Relaxed surfaces of AcBO3 (Pnma)

Miller indices refer to the conventional cell with roughly a = 6.1 Å, b = 5.2 Å, c = 8.6 Å. A slab's termination, or an adsorbate's site, needn't be the most stable one. Unless it was free, the lattice is the bulk crystal's, which may come from another functional.

A (101) slab (12 Ac, 12 B and 36 O atoms), relaxed in r2SCAN:
60
Lattice="5.2152 0 0 0 10.4669 0 0 0 29.7668" pbc="T T F"
O 2.691 5.315 8.065
O 5.131 5.315 8.065
Ac 1.304 3.12 8.449
B 3.911 4.794 8.396
O 0.126 0.898 8.82
O 2.481 0.898 8.82
B 1.304 0.247 9.066
O 3.911 3.588 9.112
Ac 1.304 7.048 9.176
O 1.304 9.483 9.71
O 3.911 7.758 9.808
Ac 3.911 10.225 10.565
B 3.911 6.731 10.715
O 1.304 3.301 10.857
O 2.723 6.164 11.129
O 5.1 6.164 11.129
B 1.304 2.092 11.539
Ac 3.911 3.776 11.674
O 0.114 1.537 11.929
O 2.494 1.537 11.929
O 2.717 8.944 12.798
O 5.106 8.944 12.798
Ac 1.304 6.717 13.242
B 3.911 8.413 13.218
O 0.115 4.329 13.75
O 2.493 4.329 13.75
Ac 1.304 0.287 13.982
O 3.911 7.265 13.993
B 1.304 3.744 14.132
O 3.911 0.906 14.799
O 1.304 2.657 14.967
B 3.911 10.285 15.634
Ac 3.911 3.276 15.785
O 1.304 6.765 15.774
O 2.722 9.701 16.017
O 5.1 9.701 16.017
B 1.304 5.617 16.548
Ac 3.911 7.313 16.525
O 0.109 5.085 16.969
O 2.499 5.085 16.969
O 2.721 2.026 17.838
O 5.102 2.026 17.838
Ac 1.304 10.254 18.093
B 3.911 1.471 18.228
O 0.115 7.866 18.638
O 2.492 7.866 18.638
O 3.911 0.262 18.91
B 1.304 7.298 19.052
Ac 1.304 3.805 19.202
O 1.304 6.272 19.959
O 3.911 4.546 20.056
Ac 3.911 6.982 20.591
B 3.911 3.316 20.701
O 1.304 10.441 20.655
O 2.734 2.665 20.946
O 5.089 2.665 20.946
Ac 3.911 0.443 21.317
B 1.304 9.235 21.371
O 0.084 8.715 21.702
O 2.524 8.715 21.702

A (011) slab (12 Ac, 12 B and 36 O atoms), relaxed in r2SCAN:
60
Lattice="6.1068 0 0 0 9.973 0 0 0 27.6618" pbc="T T F"
O 5.352 2.521 7.992
O 3.808 7.507 7.992
Ac 4.554 4.984 8.136
Ac 4.606 9.97 8.136
O 2.602 1.225 8.735
O 0.452 6.211 8.735
O 2.586 3.681 8.768
O 0.467 8.668 8.768
B 5.546 2.511 9.34
B 3.615 7.498 9.34
B 2.573 2.443 9.364
B 0.48 7.429 9.364
O 5.588 1.315 10.042
O 3.572 6.302 10.042
O 5.524 3.688 10.079
O 3.637 8.675 10.079
O 2.494 2.421 10.763
O 0.56 7.408 10.763
Ac 1.54 4.912 10.871
Ac 1.513 9.899 10.871
Ac 4.528 2.335 12.346
Ac 4.632 7.321 12.346
O 3.595 4.873 12.478
O 5.565 9.859 12.478
O 0.556 3.521 13.072
O 2.498 8.507 13.072
O 2.544 0.915 13.174
O 0.509 5.901 13.174
B 0.497 4.678 13.807
B 2.557 9.664 13.807
B 3.55 4.827 13.854
B 5.61 9.814 13.854
O 3.563 3.604 14.487
O 5.597 8.59 14.487
O 5.551 0.998 14.59
O 3.609 5.984 14.59
O 0.542 4.632 15.184
O 2.511 9.619 15.184
Ac 1.579 2.184 15.316
Ac 1.474 7.171 15.316
Ac 4.594 4.593 16.791
Ac 4.567 9.58 16.791
O 3.613 2.098 16.899
O 5.547 7.084 16.899
O 0.583 0.83 17.582
O 0.519 3.203 17.62
O 2.47 5.817 17.582
O 2.535 8.19 17.62
B 0.561 2.007 18.321
B 3.533 2.076 18.297
B 2.492 6.994 18.321
B 5.627 7.063 18.297
O 3.521 0.837 18.893
O 3.505 3.294 18.927
O 5.64 5.824 18.893
O 5.655 8.28 18.927
Ac 1.5 4.521 19.526
Ac 1.553 9.508 19.526
O 0.754 1.998 19.67
O 2.299 6.984 19.67

A (210) slab (16 Ac, 16 B and 48 O atoms), relaxed in r2SCAN:
80
Lattice="8.5007 0 0 0 12.0865 0 0 0 25.3211" pbc="T T F"
O 7.042 2.845 8.038
O 5.709 8.888 8.038
Ac 4.988 1.292 8.324
O 1.366 5.738 8.344
Ac 7.763 7.336 8.324
O 2.885 11.781 8.344
B 6.298 3.904 8.509
B 6.453 9.948 8.509
O 4.961 3.758 8.757
O 7.79 9.801 8.757
B 2.117 0.688 8.9
O 6.943 5.068 8.915
B 2.134 6.732 8.9
O 5.808 11.112 8.915
O 0.764 0.777 8.981
O 3.486 6.82 8.981
Ac 0.712 3.477 9.339
Ac 3.538 9.52 9.339
O 2.825 1.8 9.426
O 1.425 7.843 9.426
O 5.782 1.331 10.606
Ac 4.875 5.625 10.631
O 6.97 7.375 10.606
Ac 7.876 11.669 10.631
O 2.695 4.125 11.009
O 1.556 10.168 11.009
B 6.453 2.419 11.142
B 6.298 8.462 11.142
O 7.822 2.448 11.16
O 4.929 8.491 11.16
O 0.645 5.231 11.472
O 3.606 11.274 11.472
B 2.016 5.17 11.593
B 2.235 11.213 11.593
O 5.729 3.409 11.759
O 7.022 9.453 11.759
Ac 3.495 1.905 12.008
Ac 0.755 7.949 12.008
O 1.532 0.154 12.175
O 2.719 6.197 12.175
O 5.782 5.89 13.146
O 6.969 11.933 13.146
Ac 7.746 4.138 13.313
Ac 5.005 10.181 13.313
O 1.479 2.634 13.562
O 2.771 8.677 13.562
B 6.266 0.873 13.728
B 6.485 6.917 13.728
O 4.895 0.812 13.849
O 7.856 6.855 13.849
B 2.203 3.625 14.179
O 3.572 3.596 14.161
O 0.678 9.639 14.161
B 2.048 9.668 14.179
O 6.945 1.918 14.312
O 5.806 7.961 14.312
Ac 0.624 0.418 14.69
O 1.531 4.712 14.715
Ac 3.626 6.461 14.69
O 2.719 10.755 14.715
O 7.076 4.243 15.895
O 5.676 10.286 15.895
Ac 4.962 2.567 15.982
Ac 7.789 8.61 15.982
O 5.015 5.266 16.34
O 7.736 11.309 16.34
O 2.693 0.975 16.406
B 6.367 5.355 16.421
O 1.558 7.018 16.406
B 6.384 11.398 16.421
O 0.711 2.285 16.564
O 3.539 8.328 16.564
B 2.048 2.139 16.812
B 2.203 8.182 16.812
O 5.616 0.305 16.977
Ac 0.737 4.751 16.997
O 7.135 6.349 16.977
Ac 3.513 10.794 16.997
O 2.792 3.199 17.283
O 1.458 9.242 17.283

A (211) slab (20 Ac, 20 B and 60 O atoms), relaxed in r2SCAN:
100
Lattice="9.973 0 0 4.5187 10.7859 0 0 0 28.2417" pbc="T T F"
O 9.913 6.209 8.214
O 1.23 1.482 8.251
O 3.698 1.521 8.312
B 2.446 1.965 8.62
B 9.839 7.469 8.732
O 7.575 0.315 8.919
Ac 4.739 3.864 8.927
Ac 10.062 3.992 8.853
O 8.635 8.099 9.046
O 10.957 8.218 9.087
O 3.501 6.005 9.337
O 5.872 6.072 9.252
O 2.401 3.171 9.405
B 4.667 6.719 9.447
B 7.574 1.552 9.482
Ac 9.599 10.403 9.467
Ac 4.546 10.549 9.612
O 6.396 2.229 9.733
O 8.754 2.122 9.942
O 4.652 8.018 9.941
O 7.076 10.014 10.371
O 8.542 5.053 10.726
O 10.898 5.061 10.921
Ac 7.184 7.491 10.948
Ac 12.17 7.472 11.076
B 2.554 0.322 11.197
B 9.678 5.639 11.231
O 4.814 3.928 11.361
O 1.334 0.877 11.561
O 3.723 0.938 11.567
O 10.748 9.867 11.646
O 13.146 9.923 11.65
O 9.639 6.818 11.906
B 11.927 10.48 11.984
Ac 2.327 3.284 12.081
Ac 7.316 3.287 12.071
B 4.815 5.135 12.064
O 3.612 5.668 12.444
O 6.001 5.679 12.468
O 7.387 0.828 12.764
O 9.819 2.833 12.957
O 5.759 8.783 13.171
O 8.149 8.782 13.272
Ac 9.897 0.344 13.734
B 9.79 3.976 13.721
B 6.937 9.309 13.657
Ac 4.914 0.299 13.765
O 12.101 7.678 13.788
O 10.965 4.611 14.046
O 8.583 4.541 14.056
O 3.527 2.717 14.195
O 5.909 2.787 14.185
B 4.702 3.353 14.521
Ac 4.594 6.984 14.508
Ac 9.577 7.029 14.477
O 6.909 10.436 14.454
B 12.074 8.805 14.585
O 10.861 9.332 14.97
O 13.251 9.331 15.07
O 4.673 4.495 15.285
O 7.105 6.5 15.477
O 8.491 1.649 15.773
O 0.906 1.66 15.798
B 9.677 2.193 16.178
Ac 2.191 4.044 16.161
Ac 7.175 4.041 16.17
O 4.852 0.511 16.336
B 7.084 7.634 16.257
O 5.864 8.191 16.591
O 8.262 8.248 16.596
O 10.768 6.39 16.675
O 3.185 6.451 16.681
O 9.678 3.4 16.881
B 4.814 1.689 17.01
B 11.938 7.006 17.044
Ac 6.841 10.642 17.166
O 3.593 2.267 17.321
Ac 11.826 10.623 17.294
O 5.95 2.276 17.516
O 11.934 8.1 17.871
O 5.738 5.206 18.3
O 4.385 10.096 18.3
O 8.096 5.099 18.509
Ac 4.491 7.565 18.63
B 9.825 0.609 18.795
O 2.118 4.158 18.836
B 6.918 5.777 18.76
Ac 9.412 7.711 18.775
O 1.017 1.324 18.905
O 8.62 1.257 18.99
O 8.054 9.897 19.155
O 10.375 10.015 19.196
Ac 9.753 3.464 19.315
O 6.917 7.013 19.322
Ac 4.43 3.337 19.389
B 9.171 10.645 19.509
B 12.046 5.363 19.622
O 10.794 5.808 19.929
O 4.578 1.119 20.027
O 3.288 5.846 19.991

A (312) slab (24 Ac, 24 B and 72 O atoms), relaxed in r2SCAN:
120
Lattice="11.6941 0 0 -1.5278 13.3686 0 0 0 27.5056" pbc="T T F"
O 4.508 11.61 8.224
O 3.339 9.548 8.749
B 3.421 10.935 8.687
O 9.842 1.189 8.827
O -0.822 11.69 8.897
Ac 6.507 12.437 9.057
Ac 0.738 9.579 9.238
O 2.299 11.574 9.226
O 8.843 3.389 9.31
B 8.922 2.025 9.373
B 9.813 11.007 9.45
O 9.886 9.667 9.666
O 1.999 7.338 9.786
O 4.792 1.318 10.017
Ac 6.284 3.309 9.967
O 8.723 11.727 9.954
Ac 0.218 0.501 10.053
O 7.845 1.377 10.064
B 3.677 2.088 10.246
O 3.802 3.461 10.278
B 0.946 6.672 10.346
O 0.841 5.317 10.52
O 6.057 10.297 10.541
O 2.491 1.487 10.642
Ac 4.16 8.179 10.604
O 8.506 7.152 10.661
Ac 10.02 5.122 10.807
O -0.14 7.446 10.76
B 7.333 6.641 11.115
O 7.152 5.265 11.165
B 5.107 11.022 11.214
O 5.168 12.401 11.175
O -0.273 2.846 11.286
Ac 2.441 12.67 11.418
O 0.813 10.338 11.541
O 6.358 7.452 11.645
Ac 8.236 9.518 11.648
O 4.032 10.421 11.812
O -0.22 12.465 11.891
B 10.406 2.257 11.991
B -0.24 11.091 12.01
O 10.369 0.88 12.119
Ac 2.018 3.797 12.126
O 3.693 5.977 12.21
O 6.2 2.907 12.373
O 9.364 3.016 12.479
Ac 7.751 0.751 12.693
O 2.762 8.1 12.75
O 10.438 10.49 12.709
B 2.74 6.72 12.867
B 5.089 2.332 13.008
O 5.07 0.971 13.154
O 10.095 5.985 13.17
Ac 0.097 8.222 13.172
O 7.648 11.907 13.169
O 4.133 3.146 13.543
Ac 5.787 5.328 13.474
O 1.709 6.109 13.526
O 9.168 8.139 13.639
B 9.074 6.773 13.682
B 6.607 11.294 13.824
O 6.513 9.929 13.867
O 1.382 1.553 13.963
O 2.278 11.958 13.98
Ac 9.894 12.74 14.032
O 8.033 6.161 14.337
Ac 3.89 9.846 14.334
O 5.586 12.083 14.336
O 0.445 3.728 14.351
B 0.426 2.367 14.498
B 1.247 11.347 14.639
Ac 9.458 3.948 14.813
O 5.243 7.578 14.797
O 1.225 9.968 14.756
O 7.845 1.683 15.026
O 11.009 1.793 15.133
O 0.294 12.09 15.296
Ac 3.497 0.902 15.379
O 6.84 3.819 15.387
B 6.803 2.443 15.515
B 4.227 6.977 15.496
O 4.207 5.603 15.615
O -0.045 7.646 15.693
Ac 7.445 8.55 15.857
O 9.324 10.616 15.861
O 3.174 7.73 15.965
Ac 1.546 5.398 16.088
O 5.788 1.853 16.22
O 10.513 5.667 16.331
B 10.574 7.046 16.291
O 8.529 12.803 16.341
B 8.348 11.427 16.39
O 4.127 10.622 16.746
Ac 5.661 12.945 16.698
O 7.175 10.916 16.844
O 3.024 3.212 16.864
Ac -0.173 9.889 16.901
O 9.624 7.771 16.964
O 3.146 12.751 16.986
O 1.713 1.238 17.228
B 3.041 11.396 17.159
B 1.838 2.612 17.259
O 9.364 3.322 17.442
Ac 10.925 1.39 17.539
O 0.723 3.381 17.489
Ac 5.297 4.198 17.453
O 6.959 6.341 17.551
O 1.988 10.73 17.719
O 5.795 8.401 17.839
B 8.287 2.674 18.132
B 5.868 7.061 18.055
O 8.366 1.311 18.195
O 1.688 6.493 18.279
Ac 3.249 8.489 18.267
Ac 9.174 5.631 18.448
O 4.809 6.377 18.608
O 7.367 3.511 18.679
B 0.566 7.133 18.819
O 0.648 8.52 18.756
O -0.521 6.458 19.282

A (001) slab (8 Ac, 8 B and 24 O atoms), relaxed in r2SCAN:
40
Lattice="5.2152 0 0 0 6.1068 0 0 0 31.4534" pbc="T T F"
O 3.911 2.223 7.844
Ac 1.304 1.422 8.175
O 2.689 5.684 8.882
O 5.134 5.684 8.882
B 3.911 2.505 9.166
B 3.911 5.627 9.505
O 2.724 2.56 9.902
O 5.099 2.56 9.902
Ac 1.304 4.555 10.803
O 3.911 5.479 10.891
O 1.304 0.636 12.135
Ac 3.911 1.567 12.185
O 0.115 3.557 13.017
O 2.493 3.557 13.017
B 1.304 0.524 13.506
B 1.304 3.547 13.711
O 0.115 0.524 14.199
O 2.493 0.524 14.199
Ac 3.911 4.619 15.01
O 1.304 3.646 15.08
Ac 1.304 1.488 16.443
O 3.911 2.461 16.373
O 2.722 5.583 17.254
O 5.101 5.583 17.254
B 3.911 2.56 17.742
B 3.911 5.583 17.947
O 2.723 2.549 18.437
O 5.1 2.549 18.437
Ac 1.304 4.54 19.269
O 3.911 5.47 19.319
O 1.304 0.628 20.563
Ac 3.911 1.552 20.651
O 0.117 3.547 21.551
O 2.491 3.547 21.551
B 1.304 0.48 21.948
B 1.304 3.602 22.287
O 0.081 0.423 22.572
O 2.527 0.423 22.572
Ac 3.911 4.685 23.279
O 1.304 3.884 23.609

A (310) slab (24 Ac, 24 B and 72 O atoms), relaxed in r2SCAN:
120
Lattice="8.5007 0 0 0 16.795 0 0 0 28.0158" pbc="T T F"
O 5.711 12.808 8.119
B 6.39 13.982 8.452
O 7.761 13.994 8.501
Ac 7.779 11.439 8.569
O 1.39 9.838 8.854
O 5.654 15.035 8.949
O 7.068 6.96 8.994
B 6.32 8.077 9.289
B 2.135 10.904 9.277
O 3.49 11.016 9.37
Ac 3.632 13.622 9.414
Ac 5.016 5.465 9.53
O 6.955 9.296 9.505
O 4.984 7.967 9.566
O 1.421 12.079 9.625
O 2.91 3.902 9.79
O 5.647 1.038 9.988
B 6.47 2.109 10.244
B 2.14 4.969 10.191
Ac 0.719 7.768 10.202
Ac 7.59 16.136 10.239
O 0.788 5.064 10.251
O 7.802 1.942 10.448
O 5.873 3.358 10.473
O 2.847 6.143 10.547
O 1.458 14.686 10.676
O 6.989 11.845 10.834
Ac 3.543 1.845 11.11
Ac 4.914 10.052 11.143
O 3.553 15.73 11.081
B 2.175 15.772 11.122
B 6.288 12.962 11.248
O 4.915 12.914 11.324
O 1.53 0.128 11.503
O 2.696 8.681 11.747
O 6.971 14.065 11.686
O 5.792 5.865 11.784
O 0.636 9.842 12.025
Ac 7.883 4.12 12.05
B 2.004 9.806 12.136
Ac 0.726 12.652 12.107
B 6.471 7.014 12.159
O 7.84 7.041 12.165
O 2.707 10.923 12.525
O 5.749 8.086 12.62
O 1.546 2.718 12.668
O 6.952 16.673 12.664
O 3.604 3.87 12.949
B 6.287 1.031 13.026
O 4.91 1.047 13.081
B 2.231 3.836 13.089
Ac 3.499 6.641 13.08
Ac 4.932 15.041 13.136
O 6.999 2.116 13.479
O 1.54 4.943 13.514
O 5.764 10.735 13.579
O 2.745 13.561 13.564
Ac 0.719 0.658 13.934
O 0.678 14.676 13.937
B 6.45 11.851 13.993
B 2.051 14.66 14.023
Ac 7.782 9.059 14.082
O 7.823 11.835 14.079
O 2.736 15.777 14.437
O 6.96 4.773 14.502
O 1.501 7.601 14.537
O 5.755 12.951 14.452
Ac 5.002 3.075 14.936
B 6.27 5.88 14.927
O 3.591 8.67 14.934
Ac 3.569 11.47 14.88
B 2.213 8.686 14.99
O 4.897 5.846 15.067
O 6.954 6.998 15.348
O 2.752 1.63 15.395
O 1.549 9.838 15.352
O 5.794 15.588 15.491
O 0.661 2.675 15.851
B 2.029 2.703 15.857
Ac 7.775 13.859 15.908
B 6.497 16.706 15.88
Ac 0.618 5.596 15.966
O 7.864 16.67 15.99
O 2.709 3.851 16.232
O 5.804 1.035 16.269
O 1.53 12.447 16.33
O 6.971 9.588 16.513
O 3.585 13.597 16.691
B 2.213 13.55 16.768
Ac 4.958 7.871 16.905
B 6.326 10.739 16.894
O 4.948 10.781 16.934
Ac 3.587 16.46 16.873
O 1.512 14.667 17.182
O 7.043 11.825 17.34
O 5.653 3.573 17.469
O 2.628 6.358 17.543
O 0.699 7.775 17.568
Ac 7.782 1.949 17.814
B 6.361 4.748 17.825
O 7.713 4.652 17.765
B 2.031 7.607 17.772
Ac 0.911 10.375 17.776
O 2.854 8.678 18.027
O 5.591 5.814 18.226
O 3.517 1.75 18.45
O 7.08 14.432 18.391
O 1.546 0.42 18.511
Ac 3.485 4.252 18.486
Ac 4.868 12.889 18.602
O 5.011 15.495 18.646
B 2.181 1.64 18.726
B 6.366 15.607 18.739
O 1.433 2.756 19.022
O 2.846 11.477 19.067
O 7.111 16.673 19.161
Ac 0.721 15.072 19.447
O 0.74 12.517 19.514
B 2.111 12.529 19.564
O 2.789 13.703 19.896

A (302) slab (24 Ac, 24 B and 72 O atoms), relaxed in r2SCAN:
120
Lattice="5.2152 0 0 0 28.276 0 0 0 28.4146" pbc="T T F"
Ac 1.304 3.707 8.108
O 2.691 5.97 8.111
O 5.131 5.97 8.111
O 0.128 1.486 8.188
O 2.48 1.486 8.188
B 3.911 5.401 8.345
B 1.304 0.788 8.415
O 3.911 4.091 8.847
O 1.304 27.846 9.026
Ac 1.304 7.5 9.471
Ac 3.911 0.115 9.696
O 2.691 16.288 9.935
O 5.132 16.288 9.935
O 0.127 11.795 9.988
O 2.481 11.795 9.988
Ac 1.304 14.037 9.961
B 1.304 11.106 10.114
O 3.911 8.105 10.235
B 3.911 15.721 10.164
O 1.304 3.523 10.529
O 1.304 9.779 10.515
O 3.911 14.405 10.658
B 3.911 6.939 10.948
B 1.304 2.223 11.011
O 0.11 1.617 11.318
O 2.498 1.617 11.318
O 2.723 6.308 11.263
O 5.099 6.308 11.263
Ac 1.304 17.818 11.307
Ac 3.911 3.864 11.394
Ac 3.911 10.365 11.509
O 2.717 26.655 11.605
O 5.106 26.655 11.605
O 0.127 22.152 11.785
O 2.481 22.152 11.785
Ac 1.304 24.382 11.771
B 1.304 21.459 11.898
B 3.911 26.067 11.924
O 3.911 18.403 12.073
O 1.304 20.126 12.278
O 1.304 13.77 12.36
O 3.911 24.793 12.473
B 3.911 17.224 12.77
B 1.304 12.469 12.877
Ac 1.304 -0.002 13.067
O 2.722 16.592 13.074
O 5.101 16.592 13.074
O 0.108 11.876 13.178
O 2.499 11.876 13.178
Ac 3.911 14.116 13.183
Ac 3.911 20.689 13.306
Ac 1.304 6.478 13.412
O 0.115 4.048 13.541
O 2.492 4.048 13.541
O 2.716 8.73 13.457
O 5.106 8.73 13.457
B 1.304 3.402 13.812
B 3.911 8.136 13.754
O 3.911 0.455 13.977
O 1.304 24.082 14.152
O 3.911 6.832 14.262
O 1.304 2.183 14.438
B 3.911 27.512 14.603
B 1.304 22.778 14.661
O 2.723 26.866 14.873
O 5.1 26.866 14.873
O 0.109 22.184 14.958
O 2.499 22.184 14.958
Ac 3.911 24.436 15.003
Ac 1.304 10.224 15.108
Ac 1.304 16.798 15.232
O 2.716 19.038 15.236
O 5.107 19.038 15.236
Ac 3.911 2.64 15.348
O 0.115 14.322 15.341
O 2.493 14.322 15.341
B 3.911 18.445 15.538
B 1.304 13.689 15.645
O 1.304 6.121 15.941
O 3.911 10.788 16.137
O 3.911 17.144 16.054
O 1.304 12.51 16.342
B 1.304 4.847 16.49
B 3.911 9.455 16.516
Ac 3.911 6.532 16.644
O 2.734 8.762 16.63
O 5.089 8.762 16.63
O 0.11 4.258 16.81
O 2.498 4.258 16.81
Ac 1.304 20.549 16.905
Ac 1.304 27.05 17.02
O 2.717 1.02 17.096
O 5.105 1.02 17.096
Ac 3.911 13.096 17.108
O 0.116 24.605 17.152
O 2.492 24.605 17.152
B 3.911 0.414 17.403
B 1.304 23.975 17.466
O 1.304 16.509 17.757
O 3.911 21.135 17.9
O 3.911 27.391 17.886
O 1.304 22.809 18.18
B 1.304 15.193 18.251
B 3.911 19.808 18.301
O 2.734 19.119 18.426
O 5.089 19.119 18.426
O 0.083 14.626 18.48
O 2.524 14.626 18.48
Ac 3.911 16.877 18.454
Ac 1.304 2.523 18.718
Ac 3.911 23.414 18.944
O 3.911 3.068 19.389
O 1.304 26.823 19.567
B 3.911 1.85 20
B 1.304 25.513 20.07
O 2.735 1.152 20.226
O 5.088 1.152 20.226
O 0.084 24.944 20.304
O 2.524 24.944 20.304
Ac 3.911 27.206 20.307
